Relaxed structures from a DFT study of SiMe3Cl adsorbed on Si0.5Ge0.5(100)-(2×1), with one H on each dimer atom

They can include metastable forms and reference structures, such as a clean host or a free molecule. Learned potentials proposed many of the starting structures, and made any amorphous part.

A slab (C3ClGe28H33Si29), relaxed in r2SCAN+rVV10 with the first 32 atoms held:
94
Lattice="11.0667 0 0 0 11.0667 0 0 0 32" pbc="T T F"
H 3.598 0.842 5.015
H 9.121 0.841 5.006
H 4.704 1.916 5.021
H 10.257 1.954 5.036
H 0.807 3.582 5.037
H 6.372 3.599 5.017
H 1.93 4.685 5.029
H 7.483 4.721 5.046
H 9.133 6.326 5.044
H 3.584 6.371 5
H 4.724 7.489 5.036
H 10.237 7.505 5.044
H 0.831 9.102 5.049
H 6.342 9.119 5.042
H 1.928 10.234 5.017
H 7.467 10.225 5.018
Ge 2.767 0 5.959
Ge 8.3 0 5.959
Si 0 2.767 5.959
Ge 5.533 2.767 5.959
Ge 2.767 5.533 5.959
Si 8.3 5.533 5.959
Si 0 8.3 5.959
Si 5.533 8.3 5.959
Si 1.383 1.383 7.343
Ge 6.917 1.383 7.343
Si 4.15 4.15 7.343
Ge 9.683 4.15 7.343
Si 1.383 6.917 7.343
Si 6.917 6.917 7.343
Ge 4.15 9.683 7.343
Ge 9.683 9.683 7.343
Si 2.726 2.807 8.676
Si 0.054 5.512 8.701
Ge 5.533 5.533 8.722
Ge 2.754 8.275 8.74
Si 8.259 8.304 8.689
Si 5.55 11.049 8.715
Ge 11.063 0.045 8.761
Ge 8.33 2.74 8.787
Ge 4.121 1.388 9.989
Ge 9.671 6.9 9.982
Si 1.37 4.128 10.137
Si 6.93 4.161 10.063
Si 1.396 9.697 10.052
Si 9.712 1.399 10.229
Ge 4.161 6.917 10.223
Ge 6.906 9.67 10.168
Si 8.288 5.541 11.347
Si 2.771 11.05 11.347
Ge 5.531 2.78 11.38
Ge 11.055 8.323 11.365
Si 0.035 2.764 11.575
Ge 2.731 5.49 11.624
Si 5.537 8.308 11.635
Ge 8.338 11.062 11.639
Si 1.459 1.282 12.803
Ge 9.632 4.235 12.849
Si 6.995 6.838 12.822
Si 4.084 9.777 12.835
Ge 6.827 1.44 12.945
Ge 1.287 6.985 12.936
Si 9.78 9.608 12.911
Ge 4.221 4.078 12.974
Si 4.992 0.454 14.118
Ge 3.246 2.161 14.144
Si 6.083 5.087 14.105
Si 10.518 6.05 14.133
Ge 8.793 7.781 14.112
Ge 2.266 8.882 14.122
Si 0.51 10.595 14.064
Ge 7.781 3.327 14.168
H 5.336 0.033 15.508
H 5.782 5.561 15.484
H 10.838 5.654 15.535
H 8.358 8.146 15.541
H 0.171 11.015 15.457
H 2.766 2.451 15.57
H 8.197 2.995 15.61
H 2.668 8.557 15.571
H 3.38 5.709 15.824
H 2.134 4.59 16.39
C 2.823 5.377 16.703
H 2.227 6.222 17.058
Cl 5.138 3.229 17.344
H 5.705 6.518 17.788
Si 3.951 4.795 18.062
C 5.103 6.144 18.618
H 4.534 6.983 19.026
H 2.332 3.281 19.146
H 5.782 5.785 19.393
C 2.97 4.101 19.481
H 2.329 4.872 19.916
H 3.624 3.72 20.266

A slab (C3ClGe28H33Si29), relaxed in r2SCAN+rVV10 with the first 32 atoms held:
94
Lattice="11.0667 0 0 0 11.0667 0 0 0 32" pbc="T T F"
H 3.598 0.842 5.015
H 9.121 0.841 5.006
H 4.704 1.916 5.021
H 10.257 1.954 5.036
H 0.807 3.582 5.037
H 6.372 3.599 5.017
H 1.93 4.685 5.029
H 7.483 4.721 5.046
H 9.133 6.326 5.044
H 3.584 6.371 5
H 4.724 7.489 5.036
H 10.237 7.505 5.044
H 0.831 9.102 5.049
H 6.342 9.119 5.042
H 1.928 10.234 5.017
H 7.467 10.225 5.018
Ge 2.767 0 5.959
Ge 8.3 0 5.959
Si 0 2.767 5.959
Ge 5.533 2.767 5.959
Ge 2.767 5.533 5.959
Si 8.3 5.533 5.959
Si 0 8.3 5.959
Si 5.533 8.3 5.959
Si 1.383 1.383 7.343
Ge 6.917 1.383 7.343
Si 4.15 4.15 7.343
Ge 9.683 4.15 7.343
Si 1.383 6.917 7.343
Si 6.917 6.917 7.343
Ge 4.15 9.683 7.343
Ge 9.683 9.683 7.343
Si 2.725 2.807 8.675
Si 0.05 5.515 8.703
Ge 5.533 5.533 8.721
Ge 2.751 8.278 8.742
Si 8.259 8.304 8.69
Si 5.553 11.046 8.713
Ge 11.063 0.045 8.761
Ge 8.333 2.738 8.785
Ge 4.123 1.385 9.981
Ge 9.667 6.903 9.989
Si 1.367 4.131 10.133
Si 6.934 4.16 10.057
Si 1.393 9.7 10.058
Si 9.713 1.397 10.231
Ge 4.16 6.92 10.221
Ge 6.907 9.668 10.171
Si 2.776 11.055 11.346
Ge 5.537 2.774 11.366
Si 8.282 5.539 11.35
Ge 11.049 8.329 11.374
Si 0.035 2.767 11.574
Ge 2.726 5.496 11.617
Si 5.536 8.306 11.638
Ge 8.341 11.058 11.644
Si 1.463 1.288 12.799
Ge 9.635 4.241 12.85
Si 6.99 6.835 12.829
Si 4.08 9.775 12.836
Ge 6.828 1.438 12.941
Ge 4.225 4.078 12.944
Ge 1.284 6.99 12.937
Si 9.776 9.61 12.932
Si 4.987 0.459 14.11
Ge 3.251 2.179 14.136
Si 6.065 5.081 14.106
Si 10.521 6.051 14.142
Ge 8.788 7.771 14.121
Ge 2.267 8.881 14.131
Si 0.522 10.602 14.059
Ge 7.778 3.33 14.158
H 0.207 0.005 15.435
H 5.323 0.046 15.505
H 5.726 5.498 15.499
H 10.855 5.646 15.539
H 8.32 8.099 15.541
H 2.814 2.516 15.571
H 8.19 3.003 15.604
H 2.67 8.55 15.576
H 8.828 0.081 15.835
H 7.615 10.123 16.612
C 8.341 10.919 16.786
H 7.792 0.744 17.102
Cl 10.679 8.807 17.402
H 0.236 1.061 17.544
Si 9.574 10.442 18.095
C 10.773 0.751 18.445
H 10.24 1.622 18.838
H 0.448 0.446 19.185
H 8.049 9.04 19.441
C 8.714 9.881 19.644
H 8.114 10.693 20.062
H 9.434 9.567 20.402

A slab (C3ClGe28H33Si29), relaxed in r2SCAN+rVV10 with the first 32 atoms held:
94
Lattice="11.0667 0 0 0 11.0667 0 0 0 32" pbc="T T F"
H 3.598 0.842 5.015
H 9.121 0.841 5.006
H 4.704 1.916 5.021
H 10.257 1.954 5.036
H 0.807 3.582 5.037
H 6.372 3.599 5.017
H 1.93 4.685 5.029
H 7.483 4.721 5.046
H 9.133 6.326 5.044
H 3.584 6.371 5
H 4.724 7.489 5.036
H 10.237 7.505 5.044
H 0.831 9.102 5.049
H 6.342 9.119 5.042
H 1.928 10.234 5.017
H 7.467 10.225 5.018
Ge 2.767 0 5.959
Ge 8.3 0 5.959
Si 0 2.767 5.959
Ge 5.533 2.767 5.959
Ge 2.767 5.533 5.959
Si 8.3 5.533 5.959
Si 0 8.3 5.959
Si 5.533 8.3 5.959
Si 1.383 1.383 7.343
Ge 6.917 1.383 7.343
Si 4.15 4.15 7.343
Ge 9.683 4.15 7.343
Si 1.383 6.917 7.343
Si 6.917 6.917 7.343
Ge 4.15 9.683 7.343
Ge 9.683 9.683 7.343
Si 2.724 2.807 8.676
Si 0.051 5.512 8.704
Ge 5.532 5.533 8.719
Ge 2.753 8.277 8.741
Si 8.259 8.302 8.689
Si 5.549 11.047 8.715
Ge 11.065 0.046 8.759
Ge 8.333 2.741 8.786
Ge 4.118 1.385 9.987
Ge 9.667 6.9 9.988
Si 1.369 4.129 10.139
Si 6.932 4.163 10.056
Si 1.395 9.701 10.054
Si 9.72 1.402 10.226
Ge 4.156 6.913 10.22
Ge 6.905 9.666 10.168
Ge 5.533 2.78 11.366
Si 8.277 5.543 11.353
Ge 11.058 8.323 11.364
Si 2.767 11.055 11.354
Si 0.04 2.766 11.584
Ge 2.727 5.489 11.628
Si 5.531 8.3 11.631
Ge 8.345 11.063 11.625
Si 1.462 1.286 12.827
Si 6.979 6.836 12.834
Si 4.079 9.765 12.829
Ge 6.837 1.438 12.921
Ge 9.63 4.24 12.851
Ge 1.287 6.988 12.941
Si 9.781 9.616 12.901
Ge 4.227 4.074 12.961
Si 5.013 0.437 14.09
Ge 3.283 2.153 14.138
Si 6.068 5.079 14.119
Si 10.498 6.074 14.118
Ge 8.779 7.8 14.099
Ge 2.267 8.879 14.132
Si 0.509 10.591 14.071
Ge 7.776 3.323 14.157
H 5.363 0.026 15.483
H 5.742 5.496 15.513
H 10.78 5.706 15.531
H 8.36 8.164 15.532
H 0.158 11.002 15.464
H 2.901 2.446 15.592
H 8.184 2.978 15.6
H 2.669 8.555 15.578
H 10.805 3.535 16.295
Cl 2.591 5.34 16.349
H 0.935 2.309 16.723
C 0.35 3.144 17.11
H 10.741 2.752 17.876
Si 1.44 4.455 17.855
H 10.826 6.268 17.912
H 3.267 2.96 18.575
C 0.439 5.814 18.634
H 1.086 6.599 19.029
C 2.641 3.711 19.062
H 3.296 4.473 19.487
H 10.907 5.42 19.459
H 2.107 3.225 19.883

A slab (C3ClGe28H33Si29), relaxed in r2SCAN+rVV10 with the first 32 atoms held:
94
Lattice="11.0667 0 0 0 11.0667 0 0 0 32" pbc="T T F"
H 3.598 0.842 5.015
H 9.121 0.841 5.006
H 4.704 1.916 5.021
H 10.257 1.954 5.036
H 0.807 3.582 5.037
H 6.372 3.599 5.017
H 1.93 4.685 5.029
H 7.483 4.721 5.046
H 9.133 6.326 5.044
H 3.584 6.371 5
H 4.724 7.489 5.036
H 10.237 7.505 5.044
H 0.831 9.102 5.049
H 6.342 9.119 5.042
H 1.928 10.234 5.017
H 7.467 10.225 5.018
Ge 2.767 0 5.959
Ge 8.3 0 5.959
Si 0 2.767 5.959
Ge 5.533 2.767 5.959
Ge 2.767 5.533 5.959
Si 8.3 5.533 5.959
Si 0 8.3 5.959
Si 5.533 8.3 5.959
Si 1.383 1.383 7.343
Ge 6.917 1.383 7.343
Si 4.15 4.15 7.343
Ge 9.683 4.15 7.343
Si 1.383 6.917 7.343
Si 6.917 6.917 7.343
Ge 4.15 9.683 7.343
Ge 9.683 9.683 7.343
Si 2.724 2.807 8.677
Si 0.051 5.512 8.705
Ge 5.532 5.533 8.72
Ge 2.753 8.277 8.741
Si 8.259 8.302 8.689
Si 5.549 11.047 8.715
Ge 11.065 0.046 8.759
Ge 8.333 2.741 8.786
Ge 4.118 1.385 9.987
Ge 9.666 6.9 9.989
Si 1.368 4.128 10.14
Si 6.932 4.163 10.058
Si 1.395 9.7 10.054
Si 9.72 1.403 10.227
Ge 4.156 6.912 10.221
Ge 6.905 9.665 10.168
Ge 5.533 2.78 11.366
Si 8.278 5.542 11.355
Ge 11.058 8.322 11.364
Si 2.767 11.055 11.355
Si 0.039 2.766 11.586
Ge 2.726 5.489 11.628
Si 5.531 8.299 11.632
Ge 8.345 11.063 11.625
Si 1.462 1.285 12.827
Si 6.979 6.836 12.835
Si 4.079 9.765 12.829
Ge 6.837 1.438 12.921
Ge 9.63 4.24 12.856
Ge 1.285 6.987 12.942
Si 9.781 9.615 12.902
Ge 4.226 4.074 12.962
Si 5.012 0.437 14.091
Ge 3.283 2.152 14.138
Si 6.066 5.079 14.12
Si 10.498 6.075 14.124
Ge 8.778 7.8 14.1
Ge 2.267 8.878 14.132
Si 0.509 10.589 14.071
Ge 7.774 3.323 14.158
H 5.362 0.026 15.483
H 5.739 5.495 15.514
H 10.781 5.714 15.539
H 8.358 8.166 15.533
H 0.159 10.997 15.465
H 2.898 2.443 15.592
H 8.178 2.977 15.602
H 2.668 8.551 15.578
H 10.735 3.597 16.378
Cl 2.581 5.333 16.38
H 0.876 2.33 16.614
C 0.332 3.135 17.11
H 10.774 2.686 17.889
Si 1.485 4.373 17.881
H 10.92 6.211 18.11
H 3.303 2.795 18.417
C 0.547 5.701 18.781
C 2.726 3.531 18.98
H 1.224 6.449 19.196
H 3.425 4.25 19.412
H 11.035 5.271 19.602
H 2.223 3.011 19.799
